Relaxed point defects in Cs2SnBr2Cl4 (I4/mmm)

Each is one defect in a periodic cell, named by the atoms that it adds and removes. Nearby atoms may have rearranged, and its site needn't be the most stable one. Unless it was free, the lattice is the bulk crystal's, which may come from another functional.

One Cl vacancy (Br12Cl23Cs12Sn6, charge +1), relaxed in r2SCAN+rVV10:
53
Lattice="-7.4895 0 10.1993 -7.4895 0 -10.1993 3.7448 -11.2343 5.0996" pbc="T T T"
Cl -5.483 -5.49 -5.096
Sn -3.744 -3.746 -5.099
Cl -9.475 -2.002 -5.139
Cl -5.486 -2.003 -5.115
Br -3.592 -11.103 -2.595
Br -7.495 -7.5 -2.597
Cs -11.111 -0.032 -2.642
Br -7.477 -0.001 -2.608
Cs -7.495 -3.747 -2.537
Br -3.748 -3.723 -2.497
Cs -3.788 -7.373 -2.444
Cl -5.751 -9.233 -0.009
Cl -1.759 -9.241 -0.004
Sn -7.508 -7.5 0.009
Sn -0.016 -7.501 -0.011
Cl -9.24 -5.756 -0.006
Cl -5.771 -5.757 0.043
Cl -1.741 -5.747 0.007
Cl -1.86 -1.872 0.005
Cl -9.231 -1.739 -0.002
Cl -5.74 -1.737 -0.004
Cl -13.202 -1.608 -0.006
Sn -0.201 -0.213 0.007
Sn -7.485 -0.002 -0.002
Cs -11.268 -7.372 2.447
Cs -0.059 -11.222 2.5
Cs -7.486 -3.751 2.543
Br -11.234 -3.713 2.495
Br -3.752 -3.745 2.499
Br -7.532 -7.538 2.622
Cs -3.759 -7.491 2.57
Br 0 -7.517 2.596
Cs 0.007 -3.811 2.619
Cs -11.103 -0.031 2.638
Br -7.47 -0.001 2.605
Cl -5.495 -9.505 5.101
Cl -1.998 -9.497 5.098
Cl 2.148 -9.468 5.098
Cl -9.513 -5.51 5.09
Cl -5.486 -5.482 5.097
Cl -2 -5.483 5.107
Sn -3.74 -3.745 5.1
Cl -9.469 -2.019 5.135
Cl -5.486 -1.999 5.114
Br -7.534 -7.547 7.575
Cs -3.746 -7.489 7.629
Cs -7.469 -3.818 7.577
Cs -0.055 -11.221 7.701
Br -3.741 -3.731 7.704
Cl -5.746 -9.228 10.204
Cl -1.761 -9.246 10.202
Cl -5.777 -5.746 10.158
Br -3.618 -11.111 12.805

One Cl vacancy (Br12Cl23Cs12Sn6, charge -1), loosely relaxed in r2SCAN+rVV10:
53
Lattice="-7.4895 0 10.1993 -7.4895 0 -10.1993 3.7448 -11.2343 5.0996" pbc="T T T"
Cl -5.519 -5.496 -5.063
Sn -3.746 -3.799 -5.057
Cl -9.479 -2.039 -5.119
Cl -5.452 -2.028 -5.049
Br -7.538 -7.437 -2.566
Cs -7.48 -3.742 -2.553
Cs -11.285 -0.102 -2.582
Br -7.489 -0.009 -2.601
Cs -3.838 -7.549 -2.522
Br -3.728 -3.771 -2.451
Br -3.712 -11.195 -2.226
Cl -1.775 -5.732 -0.055
Cl -5.805 -9.215 0.045
Cl -1.762 -9.22 0.039
Sn -7.56 -7.492 0.034
Sn -0.043 -7.478 -0.037
Cl -12.992 -1.876 -0.005
Cl -9.2 -1.791 0.004
Cl -5.72 -1.729 0.002
Cl -1.557 -1.561 -0.007
Sn -7.494 -0.021 0.002
Cl -5.805 -5.751 0.076
Cl -9.282 -5.734 0.05
Cs -11.342 -7.551 2.545
Cs -3.762 -7.51 2.54
Br -11.23 -3.823 2.539
Br -3.718 -3.76 2.451
Cs 0.049 -3.6 2.451
Cs 0.152 -11.185 2.625
Br -0.024 -7.406 2.562
Cs -7.496 -3.763 2.589
Cs -11.291 -0.103 2.591
Br -7.48 -0.021 2.604
Br -7.587 -7.554 2.655
Sn -10.982 -10.985 5.1
Cl -5.544 -9.555 5.097
Cl -2.051 -9.474 5.098
Cl 1.861 -9.256 5.103
Cl -9.519 -5.567 5.15
Cl -5.477 -5.527 5.066
Cl -1.98 -5.526 5.052
Sn -3.72 -3.786 5.057
Cl -9.475 -2.08 5.116
Cl -5.458 -2.049 5.054
Br -7.575 -7.537 7.544
Cs 0.14 -11.192 7.563
Cs -3.786 -7.512 7.634
Br -3.716 -3.812 7.66
Cs -7.451 -3.605 7.723
Cl -5.776 -5.751 10.119
Cl -5.79 -9.218 10.153
Cl -1.787 -9.227 10.161
Br -3.701 -11.202 12.421

One Br vacancy (Br11Cl24Cs12Sn6, charge +1), loosely relaxed in r2SCAN+rVV10:
53
Lattice="-7.4895 0 10.1993 -7.4895 0 -10.1993 3.7448 -11.2343 5.0996" pbc="T T T"
Cl -5.479 -5.488 -5.089
Sn -3.752 -3.735 -5.111
Cl -9.472 -1.992 -5.141
Cl -5.507 -1.997 -5.147
Br -7.483 -7.5 -2.612
Cs -11.145 -0.001 -2.586
Br -7.49 -0.001 -2.606
Cs -3.832 -0.003 -2.586
Cs -3.751 -7.38 -2.482
Cs -7.495 -3.745 -2.537
Br -3.738 -3.697 -2.503
Cl -5.732 -9.245 -0.043
Cl -1.759 -9.244 -0.047
Sn -7.484 -7.498 -0.007
Sn -0.006 -7.504 -0.01
Cl -9.225 -5.758 -0.009
Cl -5.745 -5.759 0.016
Cl -1.736 -5.754 0.013
Cl -9.23 -1.738 0
Cl -5.741 -1.737 -0.001
Sn -7.486 0 0.001
Cl -1.661 -1.694 0.146
Cl -13.302 -1.673 0.175
Cs -11.225 -7.407 2.503
Cs -7.48 -3.755 2.536
Br -11.241 -3.725 2.482
Br -3.738 -3.737 2.488
Br -7.496 -7.527 2.602
Cs -3.75 -7.49 2.564
Br 0.013 -7.549 2.599
Cs -0.005 -3.862 2.615
Cs -11.127 -0.002 2.599
Br -7.485 -0.001 2.609
Cs -3.842 -0.008 2.605
Cl -5.487 -9.498 5.105
Cl -1.998 -9.497 5.103
Cl -9.507 -5.484 5.09
Cl -5.479 -5.476 5.091
Cl -1.999 -5.478 5.115
Sn -3.736 -3.738 5.094
Cl -9.49 -2.005 5.096
Cl -5.483 -1.999 5.101
Cl -9.568 -9.574 5.281
Cl 2.076 -9.592 5.302
Br -7.501 -7.515 7.582
Cs -3.736 -7.48 7.635
Cs -7.481 -3.828 7.601
Br -3.749 -3.709 7.701
Sn -7.486 -0.013 9.899
Cl -5.744 -9.233 10.193
Cl -1.742 -9.235 10.197
Cl -5.763 -5.753 10.187
Br -3.743 -11.224 12.524

One Br vacancy (Br11Cl24Cs12Sn6, charge -1), loosely relaxed in r2SCAN+rVV10:
53
Lattice="-7.4895 0 10.1993 -7.4895 0 -10.1993 3.7448 -11.2343 5.0996" pbc="T T T"
Sn -7.487 -0.005 -9.864
Cl -9.472 -1.999 -5.179
Cl -5.506 -1.97 -5.186
Cl -5.508 -5.453 -5.136
Cs -3.737 -7.498 -2.675
Br -7.528 -7.454 -2.611
Cs -7.486 -3.73 -2.588
Br -7.491 -0.001 -2.612
Br -3.783 -3.722 -2.534
Cs -11.337 -0.001 -2.433
Cs -3.639 -0.003 -2.432
Cl -1.761 -9.272 -0.085
Cl -5.731 -9.239 -0.075
Sn -7.486 -7.491 -0.023
Cl -1.763 -5.79 -0.036
Cl -9.229 -5.744 0.022
Cl -5.736 -5.748 -0.032
Cl -13.051 -1.938 0.042
Cl -9.213 -1.75 -0.007
Cl -5.758 -1.748 -0.006
Sn -7.487 -0.001 -0.01
Cl -1.924 -1.941 0.053
Cs 0.008 -3.746 2.425
Cs -11.267 -0.004 2.446
Cs -3.742 -7.509 2.511
Br -11.198 -3.782 2.486
Br -3.782 -3.784 2.49
Cs -3.704 -0.003 2.451
Br -7.443 -7.506 2.57
Br -0.039 -7.522 2.564
Cs -7.489 -3.756 2.575
Br -7.482 -0.002 2.596
Cs -11.235 -7.594 2.68
Cl -5.471 -9.488 5.096
Cl -2.014 -9.487 5.097
Cl -9.305 -9.304 5.142
Cl -5.483 -5.492 5.125
Cl -1.99 -5.492 5.068
Cl -9.479 -5.449 5.126
Sn -11.24 -3.72 5.07
Sn -3.738 -3.747 5.078
Cl -9.508 -1.968 5.091
Cl -5.471 -1.998 5.095
Cl 1.819 -9.301 5.153
Br -7.453 -7.46 7.585
Cs -3.745 -7.48 7.674
Br -3.698 -3.733 7.671
Cs -7.49 -3.65 7.778
Br -7.49 -0.004 7.818
Cl -5.763 -9.274 10.189
Cl -1.731 -9.239 10.196
Sn -7.495 -7.523 10.169
Cl -5.735 -5.793 10.223

One Sn vacancy (Br12Cl24Cs12Sn5, charge -4), relaxed in r2SCAN+rVV10:
53
Lattice="-7.4895 0 10.1993 -7.4895 0 -10.1993 3.7448 -11.2343 5.0996" pbc="T T T"
Cl -5.516 -5.502 -5.127
Cl -9.492 -2.122 -5.104
Cl -5.47 -2.039 -5.091
Cs -3.72 -7.817 -2.826
Br -7.506 -7.396 -2.588
Cs -7.46 -3.719 -2.616
Br -7.497 0 -2.61
Br -3.757 -3.823 -2.514
Cs -11.554 0.001 -2.337
Cs -3.389 -0.002 -2.337
Br -3.774 -11.232 -1.998
Cl -1.724 -9.199 0.009
Cl -5.753 -9.116 -0.001
Sn -7.49 -7.39 -0.001
Cl -1.768 -5.734 -0.025
Cl -9.229 -5.623 0.01
Cl -5.75 -5.624 -0.012
Cl -12.89 -2.043 -0.027
Cl -2.089 -2.044 0.02
Cl -9.215 -1.747 -0.002
Cl -5.76 -1.745 -0.004
Sn -7.488 0 -0.001
Cs 0.026 -3.416 2.272
Cs -11.587 0 2.331
Cs -3.421 -0.002 2.331
Cs -3.716 -7.518 2.481
Br -11.223 -3.822 2.507
Br -3.757 -3.843 2.509
Br -7.474 -7.394 2.587
Br -0.009 -7.417 2.587
Cs -7.516 -3.719 2.614
Br -7.48 -0.001 2.608
Cs -11.257 -7.821 2.821
Cl -5.471 -9.489 5.102
Cl -2.017 -9.489 5.1
Cl -9.144 -9.192 5.074
Cl 1.658 -9.191 5.119
Cl -5.482 -5.611 5.108
Cl -2.002 -5.612 5.086
Cl -9.465 -5.501 5.12
Sn -11.235 -3.789 5.096
Sn -3.741 -3.846 5.096
Cl -5.478 -2.12 5.095
Cl -9.511 -2.038 5.084
Br -7.458 -0.005 7.09
Br -7.476 -7.413 7.608
Cs -3.772 -7.516 7.711
Br -3.726 -3.841 7.683
Cs -7.512 -3.42 7.919
Cl -5.764 -9.199 10.182
Cl -1.739 -9.113 10.199
Sn -7.489 -7.448 10.197
Cl -5.718 -5.736 10.221

One interstitial Cl atom (Br12Cl25Cs12Sn6, charge +1), relaxed in r2SCAN+rVV10:
55
Lattice="-7.4895 0 10.1993 -7.4895 0 -10.1993 3.7448 -11.2343 5.0996" pbc="T T T"
Br -7.439 -0.025 -7.663
Cl -5.471 -2.039 -5.159
Cl -5.459 -5.518 -5.117
Cl -9.384 -2.022 -5.056
Cs -3.725 -0.066 -2.845
Cs -11.152 -0.013 -2.558
Br -7.415 -7.446 -2.479
Cs -3.679 -7.409 -2.455
Cs -7.397 -3.76 -2.539
Br -3.699 -3.719 -2.537
Cl -1.712 -9.208 -0.073
Cl -1.688 -5.707 -0.093
Cl -13.142 -1.904 -0.043
Cl -9.154 -1.86 0.032
Cl -5.572 -1.575 0.019
Cl -1.794 -1.595 -0.017
Sn -14.809 -0.19 -0.032
Sn -7.5 -0.095 0.024
Cl -5.656 -9.203 0.068
Sn -7.407 -7.457 0.103
Cl -9.145 -5.713 0.077
Cl -5.671 -5.705 0.086
Cs -11.167 -7.419 2.409
Br -3.673 -11.23 2.54
Cs -3.686 -7.424 2.488
Br 0.053 -7.449 2.47
Br -11.204 -3.759 2.459
Cs 0.038 -3.789 2.546
Br -3.66 -3.719 2.528
Cs -7.399 -3.763 2.607
Cs -11.17 -0.025 2.551
Br -7.412 -7.503 2.696
Cs -3.692 -0.059 2.841
Cl -9.446 -2.045 5.037
Cl -9.497 -9.551 5.061
Cl -5.444 -9.56 5.124
Cl 0.17 -9.403 5.096
Cl -2.181 -9.251 5.117
Cl 2.331 -9.2 5.078
Cl -9.482 -5.529 5.067
Cl -5.367 -5.519 5.116
Cl -1.894 -5.507 5.114
Sn -11.209 -3.781 5.056
Sn -3.636 -3.772 5.134
Cl -5.407 -2.042 5.162
Br -7.45 -7.526 7.495
Cs -7.448 -3.802 7.551
Br -7.476 -0.029 7.602
Br -3.658 -11.229 7.707
Cs -3.686 -7.437 7.739
Br -3.635 -3.757 7.729
Cl -5.701 -9.216 10.124
Sn -7.449 -7.466 10.087
Cl -5.711 -5.722 10.09
Cl -1.666 -9.209 10.274

One interstitial Cl atom (Br12Cl25Cs12Sn6, charge -1), relaxed in r2SCAN+rVV10:
55
Lattice="-7.4895 0 10.1993 -7.4895 0 -10.1993 3.7448 -11.2343 5.0996" pbc="T T T"
Cl -5.482 -5.492 -5.079
Sn -3.741 -3.754 -5.077
Cl -5.473 -2.004 -5.085
Cl -9.648 -1.847 -5.048
Br -7.441 -7.459 -2.59
Cs -7.516 -3.73 -2.602
Cs -3.692 -7.478 -2.494
Br -3.777 -3.749 -2.468
Cs -3.707 -0.031 -2.501
Br -3.671 -11.213 -2.438
Cl -1.66 -9.328 0.033
Cl -5.615 -9.171 0.03
Sn -7.427 -7.507 0.015
Cl -9.242 -5.859 0.022
Cl -1.715 -5.889 0.037
Cl -5.74 -5.723 -0.006
Cl -13.23 -1.694 0.038
Cl -9.205 -1.662 -0.019
Cl -5.727 -1.708 0.036
Cl -1.722 -1.666 0.054
Br -3.466 -3.986 2.415
Cs -7.647 -3.872 2.368
Br -3.64 -11.208 2.501
Br -11.276 -3.76 2.511
Cs -11.2 -0.035 2.548
Br 0.075 -7.556 2.639
Cs -11.178 -7.477 2.57
Br -7.42 -7.456 2.631
Cs -3.668 -7.441 2.644
Cs -0.011 -3.765 2.635
Cs -7.273 -11.027 2.706
Cl -5.496 -2.019 3.733
Sn -11.192 -11.178 5.15
Sn -3.682 -11.183 5.109
Cl -1.909 -9.466 5.093
Cl -5.39 -9.384 5.061
Cl -9.512 -5.516 5.133
Cl -2.09 -5.363 5.11
Cl -5.639 -5.303 5.13
Cl -9.477 -2.045 5.121
Cl -9.431 -9.444 5.168
Cl 2.086 -9.376 5.208
Sn -3.984 -3.492 5.152
Cl -5.435 -1.998 6.632
Cs 0.177 -11.086 7.558
Br -7.43 -7.581 7.623
Cs -3.679 -7.481 7.571
Br -3.821 -11.077 7.673
Br -3.455 -4.061 7.841
Cs -7.627 -3.918 7.862
Cl -5.67 -9.293 10.22
Cl -1.603 -9.304 10.229
Sn -7.422 -7.578 10.235
Cl -5.714 -5.818 10.238
Br -3.834 -11.063 12.785

One interstitial Br atom (Br13Cl24Cs12Sn6, charge +1), relaxed in r2SCAN+rVV10:
55
Lattice="-7.4895 0 10.1993 -7.4895 0 -10.1993 3.7448 -11.2343 5.0996" pbc="T T T"
Br -8.352 -0.871 -6.249
Cl -5.375 -1.981 -5.154
Cl -5.451 -5.444 -5.113
Cl -9.555 -2.126 -4.547
Br -3.296 -10.742 -2.689
Br -7.492 -7.426 -2.634
Cs -3.787 -7.249 -2.532
Cs -7.38 -3.773 -2.474
Br -3.675 -3.652 -2.519
Cl -13.225 -1.666 -0.083
Cl -9.204 -1.745 -0.069
Cl -1.783 -9.236 0.026
Cl -5.76 -9.141 -0.033
Sn -0.023 -7.53 -0.025
Sn -7.505 -7.425 -0.023
Cl -9.246 -5.701 -0.042
Cl -5.746 -5.683 0.021
Cl -1.735 -5.748 0
Cl -5.708 -1.706 -0.038
Cl -1.644 -1.646 0.142
Br -11.18 -3.751 2.448
Br -3.733 -11.215 2.454
Cs -0.024 -11.223 2.499
Cs -3.755 -7.476 2.507
Cs -11.238 -7.443 2.465
Cs 0.14 -3.929 2.454
Cs -7.46 -3.724 2.493
Cs -11.03 -0.052 2.531
Cs -7.495 -11.138 2.555
Br 0.013 -7.521 2.583
Br -7.514 -7.447 2.575
Br -3.606 -3.609 2.589
Br -7.459 -0.01 2.563
Cl -9.489 -9.437 4.925
Sn -3.735 -11.224 5.048
Cl -2.022 -9.454 5.047
Cl 2.049 -9.474 4.994
Cl -5.597 -5.589 5.018
Cl -9.392 -2.031 5.044
Cl -5.489 -9.497 5.071
Cl -9.47 -5.509 5.074
Cl -2.059 -5.531 5.114
Sn -3.878 -3.903 5.137
Sn -11.161 -3.736 5.06
Cl -5.482 -2.058 5.116
Br -7.529 -0.046 7.388
Cs -0.146 -11.078 7.536
Br -7.562 -7.564 7.574
Cs -3.772 -7.545 7.638
Cs -7.514 -3.812 7.632
Br -3.855 -3.874 7.728
Cl -5.751 -5.804 10.133
Cl -5.772 -9.269 10.169
Cl -1.746 -9.187 10.165
Sn -3.715 -11.184 15.01

One interstitial Br atom (Br13Cl24Cs12Sn6, charge -1), relaxed in r2SCAN+rVV10:
55
Lattice="-7.4895 0 10.1993 -7.4895 0 -10.1993 3.7448 -11.2343 5.0996" pbc="T T T"
Cl -9.488 -1.943 -5.41
Cl -5.544 -5.47 -4.899
Sn -3.775 -3.704 -4.855
Cl -5.548 -1.942 -4.892
Br -7.471 -7.532 -2.675
Br -3.737 -11.139 -2.555
Cs -3.737 -7.462 -2.575
Cs -11.218 -0.043 -2.618
Cs -7.596 -3.705 -2.548
Br -3.748 -3.707 -2.287
Cl -5.66 -9.304 -0.079
Cl -1.782 -9.291 -0.051
Sn -7.416 -7.608 -0.06
Sn -0.047 -7.57 -0.065
Cl -5.71 -5.81 -0.065
Cl -1.78 -5.799 -0.072
Br -11.181 -3.71 -0.072
Cl -13.318 -1.559 -0.082
Cl -5.708 -1.591 -0.052
Cl -1.773 -1.613 -0.075
Cl -9.135 -5.916 -0.046
Cl -9.133 -1.501 -0.041
Br -3.77 -3.699 2.147
Br -3.725 -11.108 2.434
Cs -3.736 -7.448 2.434
Cs -7.602 -3.703 2.432
Cs 0.045 -3.705 2.444
Cs 0.003 -11.182 2.536
Cs -11.224 -7.382 2.509
Cs -11.225 -0.026 2.516
Br -7.445 -7.57 2.553
Br -0.003 -7.509 2.551
Br -11.279 -3.701 2.811
Sn -3.783 -3.701 4.715
Cl -5.559 -5.46 4.766
Cl -2.002 -5.463 4.779
Cl -5.556 -1.943 4.772
Sn -11.273 -11.078 5.028
Cl 1.97 -9.357 5.044
Cl -9.513 -9.343 5.041
Cl -5.424 -9.289 5.048
Cl -1.929 -9.331 5.036
Sn -3.677 -11.034 5.05
Cl -9.479 -5.462 5.262
Cl -9.482 -1.945 5.268
Br -3.777 -3.697 7.247
Cs 0.013 -11.19 7.54
Br -7.507 -7.547 7.521
Cs -3.739 -7.37 7.575
Cs -7.432 -3.706 7.601
Br -3.709 -11.067 7.662
Cl -1.661 -9.363 10.142
Cl -5.78 -9.307 10.142
Cl -5.837 -5.854 10.126
Br -3.759 -11.097 12.615

One interstitial Cs atom (Br12Cl24Cs13Sn6, charge +1), relaxed in r2SCAN+rVV10:
55
Lattice="-7.4895 0 10.1993 -7.4895 0 -10.1993 3.7448 -11.2343 5.0996" pbc="T T T"
Br -7.383 -0.011 -8.132
Cl -5.498 -5.566 -5.118
Cl -9.576 -2.261 -5.128
Cl -5.427 -2.143 -5.069
Cs -3.769 -7.492 -2.652
Br -7.526 -7.346 -2.599
Cs -3.739 -0.001 -2.563
Br -3.764 -3.832 -2.498
Cs -7.516 -3.716 -2.459
Cl -13.208 -1.74 -0.375
Cl -1.707 -1.734 -0.303
Cs -3.847 -11.232 -0.002
Cl -1.675 -9.096 0.026
Cl -5.831 -8.969 -0.034
Sn -7.61 -7.259 -0.006
Cl -1.754 -5.674 -0.016
Cl -9.353 -5.573 0.018
Cl -5.833 -5.577 0.015
Cl -9.208 -1.729 0.294
Cl -5.729 -1.737 0.363
Sn -7.465 0 0.495
Cs -7.442 -11.23 2.489
Cs -11.259 -7.437 2.464
Br -3.781 -3.872 2.501
Br -11.27 -3.77 2.513
Cs -0.027 -3.754 2.456
Cs -3.772 -7.514 2.633
Br -7.514 -7.418 2.582
Br -0.016 -7.412 2.603
Cs -7.523 -3.773 2.648
Cs -11.224 0 2.587
Cs -3.69 0 2.584
Br -3.655 -11.23 3.029
Br -7.495 -0.001 3.038
Cl -9.468 -9.494 4.735
Cl 2.036 -9.506 4.806
Cl -5.607 -5.66 5.115
Cl -2.086 -5.652 5.111
Cl -9.472 -5.629 5.085
Sn -3.866 -3.972 5.094
Sn -11.189 -3.905 5.105
Cl -9.508 -2.119 5.121
Cl -5.492 -2.136 5.084
Cl -5.464 -9.505 5.398
Cl -1.985 -9.496 5.469
Br -7.523 -7.463 7.613
Cs -7.514 -3.798 7.561
Cs -3.778 -7.458 7.746
Br -3.768 -3.818 7.681
Sn -7.454 -0.002 9.701
Cl -5.757 -9.114 10.217
Cl -1.746 -9.096 10.18
Sn -7.44 -7.33 10.205
Cl -5.727 -5.604 10.186
Br -3.746 -11.232 12.26

One interstitial Sn atom (Br12Cl24Cs12Sn7, charge +2), relaxed in r2SCAN+rVV10:
55
Lattice="-7.4895 0 10.1993 -7.4895 0 -10.1993 3.7448 -11.2343 5.0996" pbc="T T T"
Br -7.483 -0.004 -7.849
Cl -5.56 -5.459 -5.132
Cl -9.404 -1.957 -5.095
Cl -5.586 -1.966 -5.101
Sn -7.51 -0.001 -5.101
Cs -3.763 -7.459 -2.659
Br -7.444 -7.491 -2.566
Br -3.812 -3.745 -2.53
Cs -3.761 0.001 -2.516
Cs -7.489 -3.773 -2.443
Cl -13.258 -1.727 -0.164
Cl -1.728 -1.729 -0.157
Cl -5.655 -9.275 0
Cl -1.841 -9.267 -0.004
Sn -7.525 -7.401 0.02
Cl -5.699 -5.778 0.034
Cl -1.813 -5.776 -0.033
Cl -9.247 -5.688 0.036
Cl -9.219 -1.727 0.155
Cl -5.771 -1.729 0.156
Sn -7.495 0 0.357
Cs -0.019 -3.775 2.441
Cs -11.264 -7.459 2.484
Br -11.31 -3.711 2.497
Br -3.699 -3.737 2.534
Cs -11.247 -0.001 2.515
Cs -3.739 0 2.513
Cs -7.487 -11.233 2.583
Br -7.435 -7.525 2.599
Br -0.068 -7.496 2.568
Cs -7.49 -3.774 2.618
Br -3.753 -11.23 2.748
Cs -3.743 -7.457 2.655
Br -7.491 -0.001 2.896
Cl -9.515 -9.507 4.936
Cl 2.017 -9.506 4.944
Cl -9.505 -5.545 5.062
Cl -5.503 -5.548 5.138
Cl -1.956 -5.454 5.133
Sn -11.228 -3.828 5.08
Sn -3.783 -3.833 5.119
Cl -9.59 -2.018 5.095
Cl -5.411 -2.016 5.102
Cl -5.475 -9.507 5.258
Cl -2.026 -9.504 5.26
Br -7.564 -7.522 7.596
Cs -7.518 -3.778 7.583
Cs -3.745 -7.459 7.718
Br -3.691 -3.712 7.698
Sn -7.493 -0.001 9.84
Cl -5.843 -9.218 10.197
Cl -1.663 -9.219 10.204
Sn -7.481 -7.407 10.179
Cl -5.759 -5.69 10.159
Br -3.759 -11.232 12.402

Sn in place of one Cs atom (Br12Cl24Cs11Sn7, charge +3), relaxed in r2SCAN+rVV10:
54
Lattice="-7.4895 0 10.1993 -7.4895 0 -10.1993 3.7448 -11.2343 5.0996" pbc="T T T"
Br -7.468 -0.122 -7.67
Cl -5.423 -5.59 -5.258
Cl -5.514 -2.18 -5.041
Cl -9.445 -1.967 -4.999
Br -2.968 -7.839 -3.103
Br -6.721 -7.042 -2.505
Cs -7.573 -3.475 -2.488
Cs -11.163 -0.085 -2.469
Br -3.824 -4.074 -2.41
Cs -3.751 -0.108 -2.425
Sn -4.196 -6.496 -1.493
Cl -1.761 -9.526 -0.143
Cl -5.068 -8.585 -0.067
Cl -1.729 -1.858 -0.12
Cl -13.266 -1.844 -0.105
Cl -9.054 -5.745 -0.029
Sn -7.318 -7.379 0.103
Cl -2.263 -6.141 0.115
Cl -9.158 -1.683 0.099
Cl -5.716 -1.709 0.057
Sn -0.162 -7.885 0.221
Cl -5.592 -5.378 0.261
Br -11.288 -3.797 2.242
Cs -3.592 -0.158 2.436
Cs -11.248 -0.111 2.436
Br -3.704 -11.047 2.628
Br -7.317 -7.524 2.619
Br 0.007 -7.39 2.634
Br -3.666 -3.803 2.646
Cs -0.049 -3.677 2.569
Cs -11.089 -7.604 2.672
Cs -7.428 -3.565 2.695
Cs -3.701 -7.451 3.058
Sn -11.267 -3.834 4.783
Cl -9.414 -5.368 4.919
Cl -9.369 -9.645 4.995
Cl 2.015 -9.59 5.022
Cl -9.689 -2.015 5.148
Sn -3.683 -11.167 5.245
Sn -3.687 -3.721 5.246
Cl -5.386 -1.949 5.15
Cl -1.889 -9.46 5.274
Cl -5.454 -9.442 5.31
Cl -5.466 -5.446 5.252
Cl -1.899 -5.443 5.297
Cs -7.532 -3.515 7.419
Cs -3.611 -7.499 7.678
Br -3.661 -11.191 7.845
Br -3.756 -3.774 7.849
Cl -6.611 -6.248 9.128
Cl -1.201 -9.274 9.919
Sn -7.487 -0.086 10.133
Cl -5.798 -9.361 10.21
Br -3.715 -11.202 12.613

Sn in place of one Cs atom (Br12Cl24Cs11Sn7, charge +1), loosely relaxed in r2SCAN+rVV10:
54
Lattice="-7.4895 0 10.1993 -7.4895 0 -10.1993 3.7448 -11.2343 5.0996" pbc="T T T"
Cl -5.55 -5.568 -5.275
Cl -5.484 -2.114 -5.065
Cl -9.488 -1.98 -5.026
Br -3.793 -11.085 -2.583
Br -7.052 -7.422 -2.578
Br -3.779 -4.134 -2.549
Cs -7.483 -3.672 -2.549
Cs -3.79 -0.078 -2.546
Cs -11.235 -0.015 -2.502
Sn -3.801 -7.093 -1.619
Cl -9.048 -5.735 -0.066
Cl -13.307 -1.7 -0.051
Cl -2.028 -9.15 0.014
Cl -5.477 -9.105 0.028
Sn -7.379 -7.506 -0.005
Sn -0.16 -7.524 -0.027
Cl -1.765 -1.728 -0.049
Cl -2.052 -5.775 0.07
Cl -5.496 -5.746 0.079
Cl -5.748 -1.753 0.06
Cl -9.225 -1.742 0.065
Sn -7.494 -0.006 0.112
Cs -11.272 -7.53 2.425
Br -11.28 -3.74 2.377
Br -0.089 -7.502 2.541
Cs -11.342 -0.029 2.498
Cs -3.682 -0.037 2.512
Br -3.748 -11.186 2.605
Br -7.433 -7.49 2.56
Br -3.744 -3.766 2.604
Cs -7.485 -3.716 2.619
Cs -0.043 -3.646 2.554
Br -7.497 -0.031 2.709
Cs -3.748 -7.496 2.876
Cl -9.534 -5.597 4.917
Cl -9.533 -9.458 4.954
Cl 1.925 -9.484 4.957
Sn -11.276 -3.899 4.965
Cl -9.573 -2.138 5.129
Cl -5.505 -9.494 5.238
Cl -1.992 -9.503 5.243
Cl -5.494 -5.479 5.223
Cl -1.979 -5.467 5.224
Sn -3.738 -3.729 5.206
Cl -5.471 -1.995 5.166
Br -7.542 -0.008 7.485
Br -7.974 -7.44 7.603
Cs -7.529 -3.698 7.609
Cs -3.761 -7.484 7.692
Br -3.738 -3.727 7.806
Cl -5.954 -9.264 10.068
Cl -1.562 -9.258 10.079
Cl -5.983 -5.742 10.114
Sn -3.794 -11.166 15.206
